Relaxed structures: Fm-3m RbCl(100) on I4/mmm Na2HgO2(001)

1 cell of RbCl(100) on 2 of Na2HgO2(001), with [01-1] along [1-10]; the film is strained by +2.2% and +2.2% in the plane and −0.3% along its normal. The learned potential PET-MAD placed the film on the substrate, for up to three pairs of terminations. DFT then relaxed up to 6 Å on each side of the interface, with the rest of the substrate held and the rest of the film rigid, and the same atoms of each slab alone.

The interface (6 Cl, 6 Hg, 12 Na, 12 O and 6 Rb atoms), relaxed in r2SCAN+rVV10:
42
Lattice="3.349 3.349 0 -3.349 3.349 0 0 0 50.4" pbc="T T F"
Na -1.667 1.674 6.73
Na -1.667 5.023 6.73
O -3.339 3.348 7.05
O 0.01 3.348 7.05
Hg -3.342 3.351 9.042
Hg 0.006 3.351 9.042
O -0.003 3.348 11.024
O 3.346 3.348 11.024
Na -1.675 1.674 11.386
Na 1.674 1.675 11.386
Na 0 0 13.311
Na 0 3.349 13.311
O -1.675 1.674 13.681
O 1.674 1.675 13.681
Hg -1.675 1.674 15.676
Hg 1.674 1.675 15.676
O -1.675 1.674 17.672
O 1.674 1.675 17.672
Na 0 0 18.042
Na 0 3.349 18.042
Na -1.675 1.675 19.985
Na 1.669 1.671 19.985
O -0.003 3.347 20.259
O 3.345 3.346 20.479
Hg 0.012 3.37 22.229
Hg 3.326 3.333 22.463
O 0.022 3.385 24.194
O 3.315 3.325 24.465
Na 1.621 1.637 24.604
Na -1.62 1.737 24.73
Cl -0.572 2.753 27.377
Rb -0.501 6.177 27.363
Rb -0.554 2.778 30.624
Cl -0.555 6.126 30.607
Cl -0.564 2.772 33.876
Rb -0.564 6.121 33.876
Rb -0.564 2.772 37.143
Cl -0.564 6.121 37.143
Cl -0.569 2.771 40.421
Rb -0.551 6.13 40.415
Rb -0.563 2.772 43.664
Cl -0.564 6.119 43.669

The strained slab of Fm-3m RbCl(100) alone (6 Cl and 6 Rb atoms), relaxed in r2SCAN+rVV10:
12
Lattice="3.349 3.349 0 -3.349 3.349 0 0 0 30.24" pbc="T T F"
Cl -0.546 2.794 6.96
Rb -0.538 6.148 6.978
Rb -0.562 2.78 10.212
Cl -0.566 6.129 10.206
Cl -0.569 2.768 13.487
Rb -0.569 6.117 13.487
Rb -0.569 2.768 16.754
Cl -0.569 6.117 16.754
Cl -0.575 2.767 20.032
Rb -0.557 6.126 20.027
Rb -0.568 2.768 23.276
Cl -0.569 6.115 23.28
